Relaxed structures from a DFT study of La on Ta's site in a stack of amorphous Ta2O5 between TiN(001) electrodes with 5.2 more O per nm²

They can include metastable forms and reference structures, such as a clean host or a free molecule. Learned potentials proposed many of the starting structures, and made any amorphous part.

A periodic cell (LaN65O112Ta39Ti65), relaxed in HSE06:
282
Lattice="10.79 0 0 0 10.79 0 -1.1909 1.031 29.9205" pbc="T T T"
Ti 10.473 7.901 0.046
Ti 9.699 1.362 0.072
Ti 7.15 2.88 0.123
Ti 0.669 3.794 0.119
Ti 6.404 7.164 0.114
Ti 1.382 10.423 0.128
N 2.654 4.214 0.234
N 7.598 0.867 0.317
N 1.002 1.734 0.327
N 5.123 2.515 0.277
N 9.27 3.346 0.326
N 6.817 5.012 0.291
N 0.139 5.881 0.27
N 4.276 6.724 0.264
N 8.452 7.508 0.252
N 1.839 8.383 0.31
N 5.995 9.215 0.306
N 10.116 10.014 0.318
N 3.46 0.087 0.425
Ti 5.552 0.457 0.425
N 5.545 0.472 2.325
N 9.694 1.302 2.312
N 7.195 2.951 2.3
Ti 9.25 3.388 2.35
N 0.563 3.8 2.293
Ti 2.67 4.193 2.322
N 4.707 4.624 2.284
Ti 6.769 5.063 2.321
N 8.857 5.446 2.309
Ti 0.145 5.88 2.327
N 2.217 6.278 2.296
Ti 4.289 6.637 2.319
N 6.367 7.099 2.269
Ti 8.44 7.51 2.338
N 10.518 7.93 2.289
Ti 1.836 8.367 2.346
N 3.884 8.773 2.324
N 8.034 9.588 2.314
Ti 10.143 10.007 2.35
N 1.38 10.428 2.298
Ti 3.365 0.091 2.411
Ti 7.708 0.866 2.409
Ti 0.951 1.701 2.369
N 3.051 2.145 2.356
Ti 5.103 2.65 2.388
Ti 5.934 9.096 2.392
Ti 5.543 0.438 4.423
Ti 9.654 1.325 4.435
N 0.967 1.715 4.441
N 5.113 2.54 4.447
Ti 7.168 2.928 4.433
N 9.262 3.371 4.441
Ti 0.556 3.85 4.431
N 2.63 4.21 4.409
Ti 4.676 4.619 4.436
N 6.773 5.023 4.446
Ti 8.899 5.42 4.427
N 0.127 5.86 4.41
Ti 2.156 6.276 4.44
N 4.284 6.693 4.425
Ti 6.393 7.13 4.396
N 8.431 7.514 4.434
Ti 10.474 7.867 4.43
N 1.789 8.337 4.421
Ti 3.902 8.769 4.444
Ti 7.988 9.622 4.428
N 10.082 10.006 4.441
Ti 1.391 10.389 4.427
N 7.605 0.881 4.468
Ti 3.065 2.125 4.488
N 5.953 9.17 4.451
N 3.456 10.827 4.454
N 5.528 0.456 6.532
Ti 7.647 0.848 6.544
Ti 0.883 1.638 6.496
Ti 5.175 2.585 6.522
Ti 9.2 3.374 6.543
N 0.535 3.783 6.528
Ti 2.65 4.19 6.494
N 8.834 5.448 6.533
Ti 0.096 5.863 6.481
Ti 4.326 6.618 6.504
Ti 8.376 7.499 6.549
N 10.49 7.927 6.545
Ti 1.789 8.383 6.479
N 3.856 8.748 6.55
Ti 5.929 9.145 6.532
Ti 10.098 10.021 6.521
Ti 3.412 10.851 6.507
N 9.654 1.293 6.586
N 3.03 2.12 6.6
N 7.188 2.954 6.592
N 4.699 4.597 6.583
Ti 6.753 5.058 6.57
N 2.202 6.258 6.558
N 6.345 7.096 6.559
N 8.003 9.582 6.564
N 1.364 10.41 6.564
N 0.982 1.681 8.54
N 9.248 3.384 8.546
N 2.601 4.18 8.519
N 0.12 5.858 8.546
N 1.76 8.309 8.516
N 5.908 9.167 8.531
N 3.426 10.846 8.538
N 7.604 0.864 8.635
Ti 3.005 2.084 8.583
N 5.11 2.505 8.591
N 6.745 5.028 8.643
N 4.251 6.658 8.582
N 8.399 7.515 8.56
N 10.068 10.02 8.593
Ti 0.546 3.82 8.699
Ti -0.261 7.925 8.709
Ti 3.827 8.703 8.707
Ti 2.19 6.26 8.768
Ti 5.493 0.443 8.93
Ti 9.693 1.294 8.914
Ti 7.209 2.966 8.852
Ti 6.28 7.086 8.95
Ti 7.989 9.575 8.922
Ti 1.346 10.407 8.853
Ti 4.62 4.529 8.959
Ti 8.852 5.499 9.064
O 0.555 3.705 10.442
O -0.317 7.924 10.487
O 3.606 8.843 10.465
O 7.434 3.061 10.623
O 4.297 4.18 10.637
O 6.159 7.333 10.645
O 1.586 10.388 10.589
O 5.164 11.033 10.614
O 9.959 1.486 10.651
O 8.977 5.756 10.736
O 2.218 6.14 10.653
O 7.717 9.434 10.656
O 3.115 1.679 11.099
Ta 3.351 10.453 11.435
Ta 0.138 2.583 11.949
Ta 9.883 7.251 12.114
Ta 6.663 8.645 12.139
Ta 3.844 3.066 12.258
O 5.624 2.653 12.392
Ta 2.103 5.663 12.418
Ta 7.448 3.327 12.505
O 4.761 9.475 12.547
O 9.453 3.413 12.634
O 1.806 3.653 12.558
O 8.109 7.575 12.725
O 0.237 5.877 12.759
O 0.691 1.063 12.878
O -0.074 8.619 12.957
O 3.863 4.904 13.111
O 6.837 4.938 13.143
O 2.526 9.916 13.143
O 7.066 10.079 13.215
O 2.54 7.221 13.319
O 5.453 7.399 13.337
O 7.672 2.01 13.8
O 3.622 1.972 13.898
Ta 3.856 8.474 13.971
Ta 0.47 10.269 14.036
O 9.417 10.458 14.093
Ta 5.578 5.693 14.501
Ta 7.706 11.15 14.742
O 5.332 3.908 15.275
O 4.195 6.79 15.349
O 1.129 8.854 15.275
O 6.969 6.473 15.394
O 4.217 9.511 15.439
O 0.535 0.614 15.534
O 5.9 0.932 15.525
Ta 4.292 2.322 15.583
O 7.128 9.566 15.876
O 9.532 7.923 16.023
O 8.743 0.967 16.18
O 2.787 3.218 16.245
O 0.787 5.885 16.408
Ta 7.786 7.85 16.624
Ta 0.647 7.714 16.71
O 4.044 0.975 16.991
O 0.088 3.031 16.975
Ta 5.37 10.211 16.965
Ta -0.397 1.252 17.11
O 5.69 8.214 17.197
O 2.478 7.926 17.329
Ta 1.543 4.318 17.42
O 5.494 5.484 17.509
Ta 4.104 6.967 17.512
O 8.219 6.123 17.643
O 3.022 5.421 17.711
O 7.141 3.04 18.113
O 0.768 11.046 18.131
O 6.554 11.07 18.183
Ta 7.006 4.914 18.313
O 8.233 8.677 18.255
O 0.011 8.022 18.497
O 9.157 1.179 18.711
O 4.234 9.818 18.672
O 2.226 3.115 18.856
La 2.731 0.89 18.964
O 0.568 4.833 19.048
Ta 7.452 1.54 19.283
O 4.417 7.289 19.31
Ta 9.318 8.13 19.722
O 6.91 5.355 20.058
O 5.62 1.956 20.35
Ta 3.826 8.799 20.377
Ta 1.337 3.832 20.47
O 8.305 2.867 20.582
O 7.394 8.254 20.59
O 9.155 6.553 20.651
O 1.724 1.941 21.05
O 2.729 4.843 21.042
O 2.765 10.364 20.98
O 7.347 11.134 21.032
O 9.539 9.414 21.062
O 2.802 7.526 21.274
O -0.196 3.943 21.609
Ta 7.289 6.559 21.605
O 5.087 9.061 21.651
O 5.438 6.189 21.798
Ta 5.927 1.457 22.116
Ta 7.854 9.586 22.112
Ta 8.829 3.514 22.203
Ta 3.628 6.041 22.324
Ta 2.241 0.811 22.553
O 8.143 5.203 22.675
O 7.006 2.696 22.843
O 4.201 1.678 22.868
O 7.256 7.964 23.025
O 6.244 10.531 23.218
O 1.851 5.943 23.341
O 0.671 11.013 23.298
O 4.071 4.47 23.36
O 9.524 2.337 23.522
O 8.912 10.307 23.453
O 1.998 2.442 23.595
O 4.112 7.445 23.604
O 3.327 10.184 23.618
Ta 4.822 9.176 23.708
Ta 3.46 3.11 24.542
Ta -0.876 11.583 24.497
Ta 1.528 6.004 25.097
O 0.569 7.689 25.098
O 5.31 3.087 25.395
O 2.594 4.392 25.57
O -0.093 5.123 25.558
O 5.124 8.81 25.576
O 0.455 1.453 25.729
O 8.5 1.27 25.84
O 3.195 1.541 25.851
O 7.998 4.33 25.9
O 5.606 5.952 26.017
O 9.703 10.056 25.953
O 2.823 7.089 26.078
Ta 6.226 4.241 26.44
O 1.443 9.876 26.414
O 9.309 7.265 26.466
Ta 0.041 8.632 26.606
Ta 4.537 7.357 26.66
Ta 9.271 5.487 26.763
Ta 1.836 0.927 26.913
Ta 8.875 11.207 27.467
O 1.955 2.543 28.147
O 3.806 5.895 28.123
O 7.701 6.01 28.093
O 0.854 7.617 28.108
O 7.139 10.721 28.144
O 5.947 3.758 28.19
O -0.587 4.837 28.236
O 5.089 8.202 28.225
O 9.423 9.255 28.206
O -0.002 11.463 28.211
O 8.608 2.198 28.257
O 2.838 10.547 28.279
Ti 1.911 3.06 29.808
Ti 3.55 5.686 29.782
Ti 7.646 6.364 29.795
Ti 1.052 7.408 29.855
Ti 2.741 9.914 29.887
Ti 6.82 10.668 29.916

A periodic cell (N65O112Ta40Ti65), relaxed in HSE06:
282
Lattice="10.79 0 0 0 10.79 0 -1.1909 1.031 29.9205" pbc="T T T"
Ti 3.939 8.893 -0.001
Ti 8.018 9.659 0.021
Ti 9.707 1.384 0.088
Ti 0.673 3.82 0.143
Ti 6.415 7.186 0.139
Ti 10.483 7.902 0.079
Ti 7.154 2.895 0.155
N 2.67 4.23 0.247
Ti 1.4 10.435 0.163
N 7.608 0.883 0.328
N 1.013 1.748 0.337
N 5.124 2.538 0.292
N 9.277 3.362 0.337
N 6.822 5.029 0.304
N 0.141 5.893 0.276
N 4.286 6.741 0.28
N 8.458 7.522 0.265
N 1.853 8.403 0.322
N 6.003 9.23 0.321
N 10.128 10.034 0.315
N 3.464 0.107 0.436
Ti 5.557 0.472 0.437
N 5.547 0.49 2.341
N 9.7 1.318 2.325
N 7.197 2.968 2.313
N 0.568 3.817 2.303
Ti 2.668 4.207 2.338
N 4.712 4.641 2.298
Ti 6.784 5.08 2.332
N 8.862 5.461 2.317
Ti 0.136 5.896 2.346
N 2.222 6.295 2.309
Ti 4.301 6.657 2.335
N 6.372 7.115 2.283
Ti 8.437 7.521 2.35
N 10.522 7.947 2.296
N 3.889 8.788 2.328
N 8.04 9.606 2.326
N 1.383 10.443 2.308
Ti 3.373 0.109 2.424
Ti 7.705 0.886 2.421
Ti 0.964 1.719 2.377
N 3.054 2.163 2.366
Ti 5.098 2.663 2.4
Ti 9.263 3.407 2.364
Ti 1.849 8.384 2.361
Ti 5.941 9.118 2.404
Ti 10.146 10.024 2.358
Ti 5.554 0.457 4.436
Ti 0.559 3.864 4.442
N 2.631 4.225 4.422
Ti 8.896 5.435 4.441
N 0.125 5.874 4.424
N 4.283 6.71 4.438
Ti 6.39 7.147 4.409
N 8.432 7.53 4.448
Ti 10.48 7.886 4.445
N 1.787 8.354 4.433
Ti 7.994 9.643 4.447
Ti 1.381 10.408 4.433
N 7.605 0.898 4.48
Ti 9.645 1.34 4.451
N 0.966 1.733 4.454
Ti 3.067 2.147 4.507
N 5.112 2.557 4.46
Ti 7.165 2.941 4.451
N 9.261 3.388 4.456
Ti 4.675 4.638 4.454
N 6.772 5.04 4.461
Ti 2.157 6.288 4.455
Ti 3.896 8.778 4.461
N 5.953 9.187 4.464
N 10.081 10.024 4.451
N 3.457 10.844 4.469
Ti 7.634 0.872 6.547
Ti 0.889 1.66 6.516
Ti 5.163 2.594 6.539
Ti 2.629 4.193 6.51
Ti 0.079 5.874 6.496
Ti 4.329 6.635 6.515
Ti 1.79 8.404 6.491
Ti 5.915 9.165 6.542
Ti 10.099 10.04 6.531
Ti 3.402 10.869 6.524
N 5.526 0.473 6.555
N 9.651 1.309 6.608
N 3.028 2.136 6.612
N 7.184 2.969 6.615
Ti 9.208 3.394 6.562
N 0.529 3.799 6.551
N 4.694 4.612 6.606
Ti 6.764 5.072 6.586
N 8.828 5.463 6.56
N 2.196 6.275 6.576
N 6.339 7.11 6.579
Ti 8.363 7.509 6.561
N 10.484 7.945 6.562
N 3.851 8.761 6.565
N 8.002 9.602 6.587
N 1.356 10.427 6.578
N 2.591 4.192 8.536
N 1.749 8.333 8.528
N 5.899 9.18 8.542
N 0.975 1.698 8.555
Ti 3.007 2.108 8.589
N 5.106 2.522 8.61
N 9.245 3.404 8.568
N 0.099 5.874 8.568
N 4.251 6.67 8.593
N 8.386 7.524 8.577
N 10.061 10.04 8.603
N 3.411 10.857 8.563
N 7.597 0.882 8.659
Ti 0.536 3.835 8.729
N 6.741 5.055 8.659
Ti 2.175 6.27 8.738
Ti -0.266 7.936 8.693
Ti 3.813 8.714 8.692
Ti 7.197 2.962 8.849
Ti 5.493 0.452 8.929
Ti 9.675 1.306 8.906
Ti 4.612 4.559 8.93
Ti 6.272 7.113 8.947
Ti 7.984 9.61 8.898
Ti 1.33 10.426 8.859
Ti 8.84 5.519 9.061
O 0.526 3.713 10.492
O -0.33 7.96 10.508
O 3.598 8.843 10.481
O 4.27 4.197 10.649
O 1.558 10.413 10.611
O 5.152 11.023 10.633
O 9.973 1.462 10.69
O 7.444 3.08 10.651
O 2.188 6.136 10.661
O 6.12 7.379 10.669
O 7.692 9.477 10.673
O 8.951 5.808 10.771
O 3.094 1.696 11.109
Ta 3.342 10.457 11.396
Ta 0.116 2.544 11.961
Ta 9.802 7.247 12.06
Ta 6.614 8.704 12.083
Ta 3.834 3.102 12.209
O 5.612 2.678 12.391
Ta 2.059 5.663 12.403
Ta 7.429 3.334 12.51
O 1.813 3.656 12.584
O 4.702 9.525 12.602
O 9.439 3.373 12.668
O 8.044 7.648 12.721
O 0.196 5.937 12.763
O 0.648 1.063 13.037
O -0.172 8.679 12.966
O 3.867 4.945 13.129
O 6.826 4.962 13.161
O 2.45 9.923 13.152
O 6.986 10.162 13.226
O 2.543 7.228 13.283
O 5.37 7.441 13.353
O 3.673 1.982 13.914
O 7.578 2.044 13.866
Ta 3.756 8.53 13.986
Ta 0.447 10.179 14.014
O 9.366 10.531 14.139
Ta 5.506 5.735 14.405
Ta 7.682 11.146 14.711
O 1.196 8.677 15.178
O 5.245 3.951 15.306
O 6.858 6.509 15.406
O 4.137 6.81 15.39
O 4.088 9.6 15.482
Ta 4.28 2.356 15.588
O 5.759 0.952 15.658
O 0.451 11.033 15.774
O 7.108 9.61 15.883
O 9.492 7.899 15.969
O 2.647 3.23 16.062
O 8.724 1.131 16.187
O 0.757 5.767 16.337
Ta 0.62 7.617 16.619
Ta 7.737 7.878 16.57
O 0.045 2.894 17.007
Ta 5.22 10.263 16.998
Ta -0.478 1.155 17.137
O 5.566 8.312 17.206
O 3.889 1.171 17.254
Ta 1.562 4.227 17.274
O 2.414 7.812 17.322
Ta 4.071 6.899 17.452
O 5.466 5.454 17.605
O 8.187 6.111 17.601
O 2.988 5.336 17.727
O 7.274 2.952 18.123
O 8.185 8.65 18.216
O 6.487 11.004 18.227
Ta 7.04 4.845 18.269
O 1.151 11.212 18.325
O -0.026 8.035 18.388
O 3.928 10.043 18.635
O 9.225 0.838 18.743
O 2.352 2.855 18.708
Ta 2.717 0.908 18.993
O 0.653 4.633 18.979
O 4.383 7.408 19.239
Ta 7.495 1.429 19.282
Ta 9.306 8.076 19.654
O 6.991 5.199 20.027
O 5.744 1.88 20.344
Ta 1.461 3.735 20.389
Ta 3.73 8.78 20.358
O 8.451 2.691 20.546
O 9.191 6.474 20.528
O 7.412 8.179 20.559
O 2.723 10.482 20.714
O 2.012 1.859 20.8
O 2.804 4.838 20.927
O 9.606 9.292 21.05
O 7.41 11.01 21.032
O 2.747 7.55 21.28
O -0.039 3.775 21.532
Ta 7.333 6.485 21.538
O 5.012 9.088 21.595
O 5.471 6.176 21.701
Ta 6.024 1.348 22.116
Ta 7.975 9.495 22.142
Ta 8.936 3.427 22.153
Ta 3.663 5.978 22.296
Ta 2.295 0.786 22.514
O 8.243 5.116 22.571
O 7.124 2.594 22.799
O 4.314 1.589 22.873
O 7.426 7.84 22.989
O 6.298 10.396 23.221
O 0.693 11.085 23.172
O 4.112 4.455 23.31
O 1.887 5.932 23.287
O 2.092 2.468 23.4
O 8.987 10.302 23.445
O 4.182 7.411 23.524
O 3.248 10.125 23.492
O 9.602 2.372 23.553
Ta 4.789 9.157 23.688
Ta 3.485 3.083 24.546
Ta -0.867 11.607 24.567
Ta 1.504 6.019 25.047
O 0.576 7.699 25.087
O 5.309 3.156 25.387
O 2.57 4.354 25.491
O -0.095 5.131 25.541
O 5.009 8.815 25.543
O 0.523 1.434 25.682
O 3.197 1.538 25.797
O 8.55 1.301 25.851
O 8.009 4.332 25.916
O 5.635 6.005 26.044
O 2.824 7.026 26.034
O 9.716 10.069 25.973
O 1.457 9.874 26.421
Ta 6.243 4.283 26.471
O 9.333 7.272 26.476
Ta 0.051 8.629 26.636
Ta 4.506 7.342 26.717
Ta 9.28 5.491 26.79
Ta 1.874 11.705 26.955
Ta 8.907 11.206 27.524
O 1.994 2.542 28.139
O 3.806 5.938 28.132
O 7.709 5.998 28.087
O 0.873 7.633 28.113
O 5.942 3.771 28.197
O -0.56 4.848 28.239
O 5.091 8.242 28.227
O 9.457 9.271 28.217
O 7.164 10.728 28.155
O 0.04 11.485 28.203
O 8.622 2.206 28.264
O 2.868 10.575 28.285
Ti 1.921 3.076 29.817
Ti 3.544 5.709 29.816
Ti 7.66 6.371 29.808
Ti 1.057 7.423 29.884
